Relaxed structures from a DFT study of the reaction Ca-O + H2O → Ca-OH + H-O of one molecule with one Ca-O bond in amorphous CaMgSi2O6

They can include metastable forms, forms that only their symmetry keeps from distorting, and reference structures, such as a clean host or a free molecule. Many lattices were held, and may come from another functional. Learned potentials proposed many of the starting structures, and made any amorphous part.

A cell of the film (11 Ca, 11 Mg, 66 O and 22 Si atoms), relaxed in r2SCAN+rVV10:
110
Lattice="11.088 0.1315 -0.0859 0.1292 11.3182 0.2728 -0.0881 0.2735 10.9862" pbc="T T T"
Ca 3.634 3.924 0.163
Si 8.68 8.886 0.16
O 2.701 0.298 0.273
O 0.093 6.696 0.473
Ca 7.087 5.311 0.602
O 8.629 7.341 0.693
O 5.027 7.879 0.824
O 2.013 8.977 0.835
O 9.334 4.912 0.871
O 5.44 10.483 0.895
O 1.596 4.4 1.207
Mg 1.917 6.355 1.179
O 9.224 9.916 1.181
O 6.81 2.741 1.257
Si 9.889 6.397 1.287
Mg 4.069 0.898 1.479
O 5.048 5.035 1.681
Si 5.259 9.116 1.877
O 3.061 2.492 2.295
Si 1.763 3.461 2.524
Si 2.305 8.929 2.501
O 3.838 9.471 2.576
O 0.373 2.52 2.683
O 5.545 0.901 2.758
Si 6.546 2.152 2.803
O 2.073 7.375 2.829
O 10.15 6.344 2.86
Ca 9.232 4.041 3.012
O 6.395 8.917 2.954
Ca 10.195 10.293 3.046
Si 5.641 4.896 3.172
O 7.236 5.276 3.187
O 1.345 9.961 3.238
O 8.039 2.065 3.372
O 5.633 3.295 3.595
O 1.748 4.45 3.812
Si 0.221 1.945 4.242
O 10.555 0.642 4.268
Ca 4.033 1.634 4.399
O 4.89 5.753 4.351
Ca 0.677 6.565 4.446
Mg 6.882 9.469 4.711
O 10.242 3.088 4.831
Mg 8.613 1.076 4.938
O 1.672 1.811 4.937
O 10.674 8.748 4.888
O 8.605 10.424 4.926
O 3.577 10.797 5.039
O 3.909 8.078 5.189
Ca 1.358 10.609 5.414
Ca 7.5 6.015 5.468
O 6.531 1.302 5.575
Mg 2.254 3.888 5.562
Si 4.226 6.511 5.649
Si 9.364 9.174 5.719
O 8.077 8.184 5.864
Si 4.098 9.545 5.859
O 3.969 3.16 6.05
O 2.785 5.878 6.102
O 9.656 5.515 6.274
O 5.642 9.742 6.314
O 6.726 4.135 6.523
Si 6.878 2.551 6.569
Mg 10.117 3.58 6.643
O 5.4 6.598 6.784
O 8.435 2.191 6.975
O 1.088 3.596 7.134
O 3.059 9.582 7.162
O 10.034 9.715 7.165
Mg 6.148 11.35 7.418
Si 4.326 3.039 7.59
O 5.705 2.106 7.751
Si 9.428 5.707 7.893
Ca 6.576 8.185 8.024
O 7.648 10.295 8.021
O 3.1 2.04 8.209
O 7.942 6.307 8.168
Mg 6.152 5.215 8.287
Ca 2.136 5.801 8.342
Si 1.599 2.76 8.415
Si 9.165 10.239 8.437
O 9.556 4.162 8.478
O 4.321 4.366 8.482
O 10.726 6.362 8.615
O 9.522 0.356 8.711
O 0.658 1.48 8.72
Si 2.842 9.083 8.686
O 1.631 8.069 8.791
Mg 8.482 2.645 9.006
O 4.233 8.412 9.221
O 5.323 11.048 9.249
O 2.509 10.45 9.535
Mg 3.692 0.795 9.603
O 1.748 3.804 9.62
Mg 11.054 7.928 9.604
Si 10.615 1.062 9.689
O 9.474 9.137 9.672
O 6.906 3.613 9.782
O 5.768 6.497 9.89
O 7.026 1.007 10.384
O 9.882 2.269 10.399
Ca 10.823 4.391 10.489
Si 4.512 7.329 10.47
O 7.129 9.529 10.516
Si 6.281 10.917 10.537
O 3.148 6.468 10.658
O 4.711 2.172 10.764
Si 6.313 2.467 10.761
O 0.31 11.077 10.938
Si 1.86 10.663 11.051

A cell of the film with the gas or its products, at a minimum along the reaction's path (11 Ca, 2 H, 11 Mg, 67 O and 22 Si atoms), relaxed in r2SCAN+rVV10:
113
Lattice="11.088 0.1315 -0.0859 0.1292 11.3182 0.2728 -0.0881 0.2735 10.9862" pbc="T T T"
Ca 3.681 3.984 0.236
O 2.722 0.267 0.313
O 8.693 7.378 0.503
Ca 7.16 5.428 0.743
O 5.088 7.949 0.835
O 2.033 8.966 0.868
O 5.577 10.55 0.928
Mg 1.896 6.426 1.016
Si 10.056 6.634 1.148
O 9.16 9.998 1.112
O 6.702 2.768 1.306
O 1.667 4.468 1.349
O 9.488 5.11 1.291
Mg 4.076 0.83 1.533
O 5.106 5.104 1.757
Si 5.37 9.177 1.878
O 3.011 2.421 2.321
O 10.661 7.439 2.371
Si 2.543 8.799 2.47
O 3.94 9.624 2.528
Si 1.811 3.474 2.623
O 2.602 7.212 2.627
Si 6.471 2.172 2.846
O 0.323 2.69 2.837
O 5.484 0.914 2.87
Ca 10.303 9.785 2.948
O 6.461 8.901 2.981
Ca 9.174 3.977 3.237
O 7.983 2.063 3.322
Si 5.654 4.93 3.257
O 7.255 5.293 3.31
O 1.479 9.437 3.463
O 5.589 3.324 3.658
O 10.64 0.423 3.855
O 1.943 4.392 3.939
Si 0.173 1.753 4.226
H 0.393 4.708 4.338
Ca 1.041 7.031 4.275
Ca 3.889 1.68 4.426
O 10.663 5.398 4.378
O 4.952 5.788 4.469
Mg 8.671 0.976 4.723
Mg 6.92 9.425 4.755
O 8.645 10.337 4.892
O 1.585 1.636 4.975
O 3.568 10.822 5.05
O 10.073 2.566 5.052
O 10.722 8.692 5.054
O 3.926 8.121 5.203
H 10.21 5.3 5.334
Ca 1.332 10.529 5.425
Ca 7.36 5.991 5.61
O 6.863 1.352 5.746
Mg 2.293 4.045 5.742
Si 4.257 6.578 5.729
Si 9.393 9.168 5.792
Si 4.121 9.597 5.876
O 8.12 8.161 5.983
O 3.915 3.139 6.116
O 2.815 5.963 6.181
O 5.67 9.794 6.312
O 9.354 5.073 6.367
O 6.597 4.139 6.643
Si 6.962 2.595 6.794
Mg 10.101 3.306 6.863
O 5.405 6.687 6.877
O 1.06 3.611 7.216
O 3.103 9.612 7.191
O 10.083 9.884 7.158
Mg 6.187 11.4 7.427
O 8.411 2.41 7.486
Si 4.316 3.056 7.648
O 5.654 2.083 7.804
Si 9.417 5.685 7.903
O 10.714 6.628 8
O 7.683 10.36 8.007
Ca 6.647 8.234 8.102
O 7.939 6.289 8.208
O 3.063 2.1 8.308
Mg 6.132 5.245 8.398
Ca 2.097 5.86 8.4
Si 9.193 10.352 8.431
Si 1.582 2.837 8.54
O 4.302 4.395 8.527
Si 2.89 9.112 8.711
O 9.549 0.404 8.811
O 9.74 4.361 8.832
O 1.689 8.094 8.824
O 0.604 1.592 8.873
Mg 8.528 2.912 9.338
Mg 10.987 7.935 9.307
O 4.284 8.464 9.255
O 5.323 11.081 9.264
Mg 3.686 0.811 9.63
O 9.501 9.194 9.606
O 2.504 10.472 9.553
O 1.731 3.903 9.726
Si 10.59 1.093 9.833
O 6.838 3.737 9.903
O 5.842 6.551 9.96
O 7.021 1.107 10.37
O 7.135 9.573 10.431
Si 4.569 7.377 10.496
Si 6.325 10.988 10.515
O 9.878 2.265 10.626
O 3.22 6.49 10.636
O 4.661 2.187 10.797
Si 6.247 2.517 10.8
Ca 10.9 4.322 10.864
O 0.032 6.726 11.03
O 0.326 11.085 11.024
Si 8.604 9.229 11.056
Si 1.869 10.651 11.077

A cell of the film after the reaction (11 Ca, 2 H, 11 Mg, 67 O and 22 Si atoms), relaxed in r2SCAN+rVV10:
113
Lattice="11.088 0.1315 -0.0859 0.1292 11.3182 0.2728 -0.0881 0.2735 10.9862" pbc="T T T"
O 2.777 0.113 0.356
O 8.646 7.344 0.507
Ca 7.165 5.323 0.716
O 5.082 7.922 0.826
O 2.019 8.842 0.929
Mg 1.892 6.412 0.98
O 5.569 10.512 0.973
O 9.119 9.949 1.127
Si 9.984 6.624 1.227
O 6.668 2.797 1.262
O 1.709 4.439 1.284
O 9.468 5.084 1.35
Mg 4.142 0.756 1.534
O 5.109 5.137 1.749
Si 5.371 9.118 1.898
O 2.973 2.232 2.193
Si 1.892 3.373 2.476
O 10.471 7.357 2.547
Si 2.535 8.668 2.542
O 3.936 9.481 2.584
O 2.52 7.064 2.703
Si 6.5 2.26 2.831
O 5.556 0.961 2.878
O 0.372 2.822 2.873
Ca 10.301 9.805 2.948
O 6.475 8.879 2.997
O 8.016 2.269 3.32
Si 5.668 4.994 3.253
O 7.26 5.361 3.354
Ca 9.336 4.22 3.502
H 2.916 5.138 3.45
O 1.473 9.331 3.514
O 5.575 3.384 3.636
O 10.801 0.448 3.727
O 2.56 4.267 3.719
Si 0.184 1.801 4.199
Ca 3.915 1.803 4.43
O 4.903 5.857 4.428
Ca 0.9 7.016 4.409
Mg 8.561 1.088 4.72
Mg 6.892 9.516 4.748
O 0.216 4.926 4.831
O 8.63 10.452 4.887
O 1.597 1.863 4.954
O 10.036 2.468 5.055
O 10.679 8.79 5.104
O 3.543 10.898 5.079
O 3.901 8.177 5.196
Ca 1.316 10.534 5.409
H 10.635 5.228 5.454
Mg 1.898 3.989 5.584
Ca 7.3 6.072 5.637
O 6.73 1.397 5.679
Si 4.186 6.613 5.706
Si 9.347 9.286 5.82
Si 4.087 9.646 5.883
O 8.076 8.277 6.006
O 3.7 3.279 6.127
O 2.722 6.01 6.078
O 9.264 5.086 6.318
O 5.637 9.837 6.324
O 6.523 4.172 6.617
Si 6.856 2.622 6.752
Mg 10.003 3.312 6.818
O 5.319 6.706 6.875
O 3.064 9.626 7.202
O 10.035 10 7.184
O 0.909 3.502 7.263
O 8.309 2.363 7.427
Mg 6.121 11.439 7.442
Si 4.189 3.098 7.616
O 5.529 2.107 7.728
Si 9.327 5.647 7.875
O 10.645 6.561 8.052
Ca 6.6 8.27 8.091
O 7.64 10.441 8.056
O 7.868 6.308 8.166
O 3 2.099 8.319
Ca 2.021 5.812 8.284
Mg 6.079 5.242 8.375
Si 9.152 10.408 8.481
Si 1.506 2.794 8.576
O 4.243 4.4 8.561
Si 2.839 9.065 8.705
O 9.613 4.309 8.806
O 1.647 8.027 8.783
O 9.521 0.43 8.931
O 0.66 1.501 9.048
O 4.254 8.449 9.248
Mg 8.5 2.769 9.312
Mg 10.943 7.896 9.333
O 5.266 11.076 9.29
Mg 3.603 0.783 9.629
O 9.46 9.192 9.605
O 2.408 10.383 9.587
O 1.667 3.92 9.709
O 6.812 3.679 9.845
Si 10.597 1.056 9.974
O 5.819 6.514 9.959
O 6.997 1.073 10.376
O 7.089 9.545 10.431
Si 4.558 7.359 10.484
Si 6.279 10.963 10.532
O 3.202 6.491 10.622
O 9.868 2.264 10.698
O 4.636 2.144 10.774
Si 6.216 2.491 10.775
Ca 10.824 4.346 10.845
Ca 3.624 4.269 11.051
O -0.012 6.783 11.133
Si 8.556 9.194 11.059
Si 1.858 10.545 11.146
O 0.318 11.035 11.173

A cell of the film after the gas was taken out (11 Ca, 11 Mg, 66 O and 22 Si atoms), relaxed in r2SCAN+rVV10:
110
Lattice="11.088 0.1315 -0.0859 0.1292 11.3182 0.2728 -0.0881 0.2735 10.9862" pbc="T T T"
Ca 3.668 3.989 0.24
O 0.099 6.549 0.187
O 2.728 0.292 0.355
O 8.668 7.342 0.569
Ca 7.169 5.343 0.712
O 5.104 7.929 0.857
O 2.026 8.978 0.922
O 5.524 10.537 0.946
Mg 1.922 6.422 1.019
O 9.459 5.016 1.249
Si 9.996 6.559 1.242
O 9.242 9.912 1.169
O 6.734 2.814 1.275
O 1.642 4.476 1.298
Mg 4.086 0.934 1.53
O 5.118 5.116 1.741
Si 5.358 9.162 1.906
O 3.021 2.545 2.391
Si 2.504 8.78 2.534
Si 1.739 3.541 2.622
O 3.933 9.54 2.596
O 0.313 2.643 2.75
O 10.46 7.117 2.657
O 2.486 7.189 2.687
O 5.535 0.965 2.827
Si 6.52 2.232 2.824
O 6.476 8.935 2.996
Ca 10.294 9.75 3.045
Si 5.672 4.962 3.242
O 8.032 2.163 3.325
O 7.274 5.325 3.299
Ca 9.246 4.102 3.362
O 1.448 9.468 3.494
O 5.62 3.357 3.647
O 10.68 0.43 3.913
O 1.639 4.518 3.914
Si 0.205 1.78 4.18
Ca 3.971 1.669 4.432
O 4.944 5.819 4.433
Ca 1 6.8 4.373
Mg 8.695 1.007 4.709
Mg 6.933 9.462 4.771
O 1.63 1.768 4.925
O 8.688 10.349 4.905
O 10.115 2.63 4.983
O 10.73 8.639 5.113
O 3.559 10.832 5.094
O 3.895 8.122 5.233
Ca 1.332 10.512 5.467
Mg 2.181 3.905 5.628
Ca 7.383 6.028 5.594
O 6.808 1.325 5.677
Si 4.23 6.561 5.712
Si 9.403 9.164 5.827
Si 4.112 9.592 5.908
O 8.099 8.2 6.001
O 3.891 3.169 6.079
O 2.782 5.92 6.114
O 9.473 5.206 6.175
O 5.665 9.789 6.33
O 6.623 4.135 6.574
Si 6.952 2.581 6.71
Mg 10.104 3.409 6.755
O 5.372 6.664 6.869
O 1.054 3.578 7.194
O 3.102 9.614 7.234
O 10.079 9.878 7.195
O 8.427 2.374 7.35
Mg 6.183 11.396 7.446
Si 4.308 3.064 7.607
O 5.654 2.09 7.746
Si 9.452 5.71 7.758
O 10.738 6.636 8.048
O 7.673 10.351 8.042
O 7.953 6.274 8.089
Ca 6.643 8.218 8.081
O 3.077 2.095 8.285
Mg 6.146 5.236 8.349
Ca 2.124 5.842 8.34
Si 1.584 2.818 8.516
O 4.317 4.395 8.497
Si 9.184 10.338 8.468
O 9.739 4.342 8.658
O 9.542 0.398 8.836
Si 2.902 9.107 8.758
O 0.651 1.549 8.88
O 1.708 8.078 8.878
Mg 8.552 2.893 9.212
O 4.31 8.464 9.277
O 5.326 11.093 9.287
Mg 11.001 7.927 9.376
Mg 3.681 0.821 9.643
O 9.486 9.169 9.638
O 2.522 10.463 9.612
O 1.733 3.901 9.69
Si 10.606 1.098 9.831
O 6.873 3.702 9.843
O 5.872 6.543 9.944
O 7.021 1.082 10.411
Si 4.603 7.365 10.506
O 7.145 9.58 10.498
O 9.879 2.303 10.561
O 3.249 6.484 10.648
Si 6.308 10.977 10.554
O 4.679 2.212 10.796
Si 6.277 2.519 10.782
Ca 10.878 4.346 10.779
Si 8.61 9.191 11.103
Si 1.875 10.665 11.131
O 0.333 11.108 11.054

A cell of the film with the gas or its products, at a minimum along the reaction's path (11 Ca, 2 H, 11 Mg, 67 O and 22 Si atoms), relaxed in r2SCAN+rVV10:
113
Lattice="10.9165 -0.1221 -0.0619 -0.1246 11.3665 -0.1936 -0.0607 -0.1931 11.0046" pbc="T T T"
Mg 10.437 2.596 0.018
O 2.049 4.829 0.019
O 2.112 9.927 -0.009
O 9.093 5.987 0.342
Mg 2.361 8.002 0.287
O 8.22 8.621 0.338
Ca 9.804 10.35 0.53
O 9.17 1.233 0.588
H 6.514 6.33 0.653
O 3.736 0.671 0.93
Si 7.588 1.172 0.89
O 4.57 3.768 0.978
Ca 2.546 2.768 1.096
Si 8.549 7.253 1.147
Ca 5.833 8.516 1.096
Si 2.508 10.925 1.187
O 6.93 2.588 1.304
O 3.984 7.093 1.43
Ca 0.25 5.844 1.61
O 10.745 3.476 1.803
O 1.238 0.308 1.924
O 7.248 0.04 1.988
Si 5.687 3.35 2.011
O 7.237 6.956 2.032
O 1.587 7.636 2.029
O 9.796 7.478 2.23
O 3.126 10.143 2.466
Si 2.918 6.92 2.648
O 6.401 4.579 2.822
Ca 5.173 -0.052 2.908
O 9.816 10.044 2.874
O 2.527 5.429 3.079
O 5.057 2.342 3.194
O 2.087 2.328 3.323
Si 10.227 3.06 3.275
Si 1.172 1.007 3.449
Si 9.937 8.56 3.436
O 5.811 8.909 3.35
O 10.505 1.436 3.507
O 8.611 3.234 3.478
Mg 7.028 7.165 3.908
O 3.356 7.895 3.949
Ca 8.526 0.34 4.03
Si 7.444 4.24 4.038
Mg 1.913 9.449 3.966
Mg 2.03 4.026 4.248
O 0.296 8.305 4.41
O 8.616 8.261 4.408
O 0.049 3.969 4.537
Si 4.726 8.612 4.495
O 1.545 0.001 4.633
O 6.331 0.766 4.756
Si 5.493 2.16 4.811
O 7.94 5.579 4.764
O 6.51 3.397 5.056
O 5.47 7.349 5.325
O 4.546 9.932 5.388
O 4.255 2.021 5.802
O 8.056 10.376 5.829
Si 8.605 8.863 5.949
O 1.959 9.169 5.986
O 9.012 1.866 6.102
O 0.981 6.537 6.091
Mg 6.15 10.887 6.058
O 2.296 4.206 6.158
Si 0.709 8.215 6.232
Mg 10.685 3.262 6.34
O 10.155 8.955 6.448
Ca 2.79 11.12 6.469
Mg 8.294 5.916 6.74
Si 5.109 6.794 6.829
O 7.765 7.834 6.812
Si 2.107 5.651 6.868
O 3.562 6.372 6.864
O 6.17 5.566 7.11
Si 8.277 2.649 7.311
Mg 3.466 3.007 7.282
Ca 9.986 0.023 7.366
O 9.045 4.11 7.362
O 6.674 2.932 7.456
O 0.569 2.209 7.672
O 5.32 7.942 7.951
O 0.867 8.017 7.994
O 6.218 0.15 8.053
Si 6.067 4.252 8.174
O 1.051 -0.144 8.403
O 1.657 5.158 8.362
O 3.029 1.517 8.472
O 3.413 9.847 8.462
O 8.501 1.631 8.612
O 4.533 4.093 8.556
O 9.386 6.68 8.563
Si 1.419 1.406 8.799
O 8.391 10.478 8.85
Si 7.497 0.346 9.015
Si 10.688 7.492 9.094
Ca 7.508 8.42 9.134
Si 4.306 8.643 9.089
Mg 1.493 9.641 9.09
O 7.083 4.641 9.355
Mg 8.96 5.014 9.564
O 3.417 7.471 9.742
Ca 4.559 0.229 9.79
Si 0.998 5.028 9.831
O 10.575 4.022 9.871
O 10.556 8.872 9.875
H 6.616 5.625 10.133
O 5.389 9.329 10.093
O 0.626 6.621 10.224
O 1.098 1.742 10.351
O 6.776 0.665 10.455
Ca 4.099 5.321 10.604
O 6.156 6.375 10.731

A cell of the film after the reaction (11 Ca, 2 H, 11 Mg, 67 O and 22 Si atoms), relaxed in r2SCAN+rVV10:
113
Lattice="10.9165 -0.1221 -0.0619 -0.1246 11.3665 -0.1936 -0.0607 -0.1931 11.0046" pbc="T T T"
Mg 10.47 2.591 0.026
O 2.133 4.874 -0.033
O 2.033 9.92 -0.009
Mg 2.315 7.982 0.243
O 9.063 5.963 0.331
O 9.203 1.211 0.539
O 8.178 8.639 0.472
Ca 9.839 10.348 0.525
O 3.713 0.667 0.909
Si 7.626 1.165 0.86
O 4.631 3.78 0.93
Ca 5.77 8.397 0.98
Ca 2.594 2.816 1.072
Si 8.55 7.228 1.122
Si 2.487 10.92 1.168
O 7.009 2.601 1.278
O 3.972 7.048 1.418
Ca 0.257 5.819 1.569
O 10.731 3.48 1.818
O 1.226 0.308 1.918
O 7.293 0.067 1.991
Si 5.733 3.317 1.951
H 6.929 5.859 2.038
O 1.567 7.62 1.996
O 7.228 6.814 2.076
O 9.745 7.412 2.262
O 3.122 10.128 2.436
Si 2.89 6.897 2.62
Ca 5.077 11.256 2.663
O 6.459 4.574 2.768
O 9.852 10.017 2.843
O 2.487 5.405 3.038
O 5.091 2.323 3.128
O 2.087 2.34 3.296
Si 10.236 3.058 3.295
O 5.821 8.806 3.313
Si 1.182 1.013 3.435
Si 9.955 8.542 3.423
O 10.51 1.434 3.512
O 8.618 3.238 3.509
O 3.338 7.867 3.923
Ca 8.538 0.325 4.017
Mg 7.036 7.23 4.027
Mg 1.925 9.459 3.96
Si 7.45 4.23 4.062
Mg 2.03 4.022 4.248
O 0.313 8.293 4.395
O 8.633 8.289 4.404
Si 4.713 8.574 4.463
O 1.562 0.009 4.618
O 0.054 3.96 4.564
O 6.338 0.754 4.721
Si 5.479 2.133 4.76
O 7.912 5.583 4.779
O 6.448 3.409 5.012
O 5.444 7.328 5.339
O 4.547 9.931 5.303
O 4.234 1.981 5.736
O 8.053 10.391 5.821
Si 8.62 8.886 5.955
O 1.968 9.174 5.977
Mg 6.135 10.881 6.041
O 8.976 1.893 6.09
O 2.379 4.227 6.13
O 1.017 6.543 6.066
Si 0.723 8.214 6.22
Mg 10.631 3.263 6.358
O 10.172 8.974 6.429
Ca 2.793 11.134 6.45
Mg 8.282 5.929 6.791
O 7.766 7.845 6.786
Si 2.131 5.652 6.857
O 3.573 6.392 6.931
Si 5.112 6.834 6.881
Mg 3.521 3.007 7.24
O 6.192 5.63 7.227
Si 8.23 2.654 7.308
Ca 9.957 0.047 7.385
O 6.633 2.967 7.408
O 9.016 4.109 7.387
O 0.519 2.216 7.681
O 5.285 8.089 7.884
O 6.176 0.169 8.031
O 0.842 8.014 7.981
Si 6.07 4.252 8.244
O 1.588 5.145 8.311
O 1.012 -0.127 8.423
O 3.008 1.526 8.406
O 9.369 6.633 8.549
O 3.364 9.904 8.454
O 8.454 1.621 8.59
O 4.518 4.089 8.553
Si 1.41 1.424 8.783
O 8.343 10.459 8.821
Si 7.458 0.331 8.997
Si 10.659 7.469 9.071
Si 4.282 8.711 9.075
Mg 1.46 9.646 9.076
Ca 7.438 8.372 9.168
O 7.063 4.49 9.465
Mg 8.926 4.95 9.559
O 3.401 7.527 9.719
Ca 4.535 0.273 9.775
Si 1.027 5.034 9.817
O 10.597 4.042 9.927
O 10.479 8.841 9.854
O 5.325 9.43 10.099
H 6.661 5.901 10.192
O 0.626 6.627 10.208
O 1.141 1.778 10.343
O 6.172 6.739 10.359
O 6.769 0.661 10.451
Ca 4.261 5.402 10.566

A cell of the film after the reaction (11 Ca, 2 H, 11 Mg, 67 O and 22 Si atoms), relaxed in r2SCAN+rVV10:
113
Lattice="10.9165 -0.1221 -0.0619 -0.1246 11.3665 -0.1936 -0.0607 -0.1931 11.0046" pbc="T T T"
Mg 10.661 2.501 0.083
O 2.274 5.038 0.108
O 1.447 9.305 0.235
Mg 2.349 7.586 0.415
O 7.965 8.605 0.429
O 8.825 5.944 0.53
O 9.372 1.129 0.635
H 5.087 2.228 0.554
Ca 9.795 10.143 0.674
O 4.419 1.561 0.78
Si 2.259 10.557 0.844
Si 7.793 1.281 0.948
O 5.129 4.23 1.09
O 7.382 2.842 1.242
Ca 5.611 8.743 1.245
Si 8.246 7.251 1.262
Ca 3.033 3.327 1.511
O 4.053 6.993 1.473
O 3.613 10.162 1.575
Ca -0.029 5.794 1.701
O 1.321 0.08 1.928
O 0.184 3.444 1.931
Si 6.233 3.66 2.052
O 7.314 0.341 2.157
O 6.931 7.094 2.157
O 1.66 7.199 2.31
O 9.595 7.497 2.26
Ca 5.089 0.297 2.773
Si 3.143 6.683 2.782
O 7.055 4.695 3.026
O 5.45 2.675 3.146
O 9.727 9.997 3.054
O 3.143 5.164 3.326
Si 1.49 0.759 3.429
O 2.473 2.049 3.361
Si 10.676 2.866 3.364
O 5.701 9.414 3.388
Si 9.757 8.485 3.549
O 9.055 3.063 3.618
O 10.873 1.247 3.651
O 3.499 7.933 3.909
Mg 7.12 6.687 4.002
Mg 1.799 8.994 4.038
Ca 8.519 0.365 4.146
O 1.869 10.986 4.242
Si 7.992 4.115 4.25
O 0.104 8.11 4.483
O 8.43 8.145 4.48
Si 4.841 8.72 4.521
Mg 2.602 3.716 4.554
O 0.505 3.829 4.557
Si 5.62 2.442 4.79
O 5.954 0.873 4.908
O 8.453 5.464 4.968
O 6.945 3.305 5.15
O 5.57 7.338 5.216
O 4.29 2.93 5.525
O 4.605 9.752 5.723
O 7.93 10.261 5.874
Si 8.466 8.754 6.018
O 1.858 8.933 6.012
O 8.732 1.574 6.173
Mg 6.116 10.961 6.152
O 0.818 6.436 6.297
O 2.157 4.171 6.443
Si 0.56 8.11 6.386
Mg 0.102 3.648 6.488
O 10.039 8.87 6.507
Ca 2.769 10.809 6.512
O 3.518 6.383 6.735
Si 5.101 6.773 6.713
O 6.079 5.477 6.896
Mg 8.471 5.84 6.946
Si 2.082 5.68 7.014
O 7.758 7.696 6.954
Si 8.319 2.594 7.338
Mg 3.593 3.083 7.336
O 9.2 3.973 7.296
Ca 9.892 -0.065 7.379
O 0.439 2.084 7.511
O 6.758 3.05 7.625
O 5.295 7.809 7.934
O 6.209 0.339 8.128
O 3.011 1.433 8.136
O 0.909 11.129 8.118
Si 6.085 4.404 8.186
O 0.805 8.044 8.153
Si 1.418 1.345 8.543
O 1.675 5.287 8.543
O 3.394 9.711 8.495
O 4.566 4.147 8.627
O 9.5 6.409 8.6
O 8.558 1.72 8.743
O 8.326 10.541 8.795
Si 7.512 0.455 9.081
Si 4.359 8.563 9.088
Si 10.602 7.424 9.196
Ca 7.624 8.472 9.186
Mg 1.518 9.661 9.221
O 6.948 5.133 9.326
Ca 4.603 0.185 9.806
Mg 8.847 4.962 9.793
O 10.02 8.752 9.808
O 3.533 7.426 9.878
Si 1.067 5.098 10.016
O 5.481 9.275 10.022
O 1.206 1.799 10.111
O 10.639 4.093 10.171
O 0.56 6.657 10.414
O 6.886 0.717 10.575
H 1.942 0.783 10.589
Ca 4.536 5.47 10.56
O 2.499 -0.133 10.671

A cell of the film with the gas or its products, at a minimum along the reaction's path (11 Ca, 2 H, 11 Mg, 67 O and 22 Si atoms), relaxed in r2SCAN+rVV10:
113
Lattice="11.6196 -0.3585 -0.2594 -0.3562 11.3331 -0.1725 -0.2551 -0.1723 10.9692" pbc="T T T"
Si 3.188 5.177 -0.068
O 8.653 7.401 -0.131
Mg 4.042 7.89 -0.086
O 10.877 9.066 0.017
Si 7.511 10.57 0.095
O 11.099 6.485 0.162
Ca 4.27 0.297 0.33
O 2.336 6.446 0.375
O 2.735 9.354 0.538
Si 10.149 7.753 0.572
O 6.438 -0.198 0.688
Ca 10.762 -0.235 0.817
Si 1.626 2.664 0.78
O 4.443 5.063 0.96
O 2.508 1.481 1.362
O 8.879 4.81 1.376
O 8.349 10.035 1.352
O 7.999 2.292 1.688
Mg 0.86 6.378 1.679
O 0.971 3.765 1.808
O 4.177 8.053 2.078
Si 2.71 8.904 2.113
O 9.836 7.67 2.168
Mg 6.879 0.809 2.35
Si 8.034 3.81 2.316
O 6.435 4.19 2.316
Si 4.944 4.668 2.438
O 5.001 1.1 2.606
O 1.526 7.935 2.626
Mg 8.209 8.648 2.63
O 6.693 7.599 2.823
O 0.27 0.549 3.007
Mg 2.202 0.475 3.006
Mg 9.551 5.858 2.983
O 3.985 3.535 3.061
O 2.809 10.157 3.121
O -0.153 5.588 3.232
Si 5.196 7.462 3.231
Si 0.318 4.043 3.284
O 10.896 2.531 3.405
O 4.793 5.893 3.512
Si 4.503 2.137 3.728
O 8.578 4.207 3.794
O 6.67 11.033 3.776
Si 11.13 0.983 3.943
O 9.612 0.422 4.055
O 3.221 1.389 4.425
O 1.529 3.98 4.372
O 8.535 9.328 4.477
O 4.723 8.248 4.606
Ca 4.448 10.733 4.62
Si 8.054 10.933 4.591
Ca 0.512 7.804 4.663
O 9.769 6.899 4.804
O 5.616 2.45 4.856
Si 9.532 8.377 5.423
O 0.388 1.31 5.554
O 10.936 9.106 5.611
Si 1.508 4.821 5.779
O 1.805 6.382 5.812
Mg 2.16 2.087 5.867
Ca 5.536 4.604 5.855
Ca 9.027 4.711 5.899
O 7.214 6.164 6.048
O 8.15 0.163 6.233
Si 4.609 7.94 6.221
Mg 6.701 1.537 6.265
O -0.009 4.565 6.404
O 2.587 3.945 6.625
O 3.377 8.957 6.613
O 4.415 6.451 6.745
O 7.468 3.332 6.839
O 8.626 8.34 6.829
O 6.033 8.509 6.818
O 5.181 0.424 6.905
Si 7.252 7.424 6.997
Ca 0.118 11.175 7.192
O 2.663 1.006 7.467
Mg 2.774 6.206 7.843
O 5.297 3.795 8.022
O 10.004 4.883 8.024
H 9.789 7.945 8.021
Si 4.124 0.535 8.128
Si -0.102 4.754 8.063
H 10.209 6.438 8.205
Si 2.773 9.189 8.157
O 1.221 9.51 8.208
Si 6.798 3.187 8.334
Ca 8.382 -0.238 8.37
O 10.558 0.519 8.488
O 10.376 7.368 8.534
Ca 3.092 3.116 8.642
O 1.012 5.768 8.593
O 7.222 6.907 8.56
O 7.106 1.649 8.743
O 0.21 3.241 8.67
O 3.671 10.406 8.755
O 3.055 7.845 9.009
Si 10.869 1.874 9.303
O 4.296 1.468 9.444
Mg 5.597 5.317 9.417
O 3.628 5.232 9.468
O 7.172 4.07 9.674
O 7.104 9.285 9.82
Ca 0.697 7.962 9.943
O 9.677 2.7 9.964
Si 7.072 7.663 10.019
Ca 9.216 4.925 10.204
O 5.66 7.08 10.518
O 8.579 0.191 10.594
Mg 7.939 2.079 10.607
O 2.222 3.526 10.791
O 0.215 1.76 10.855
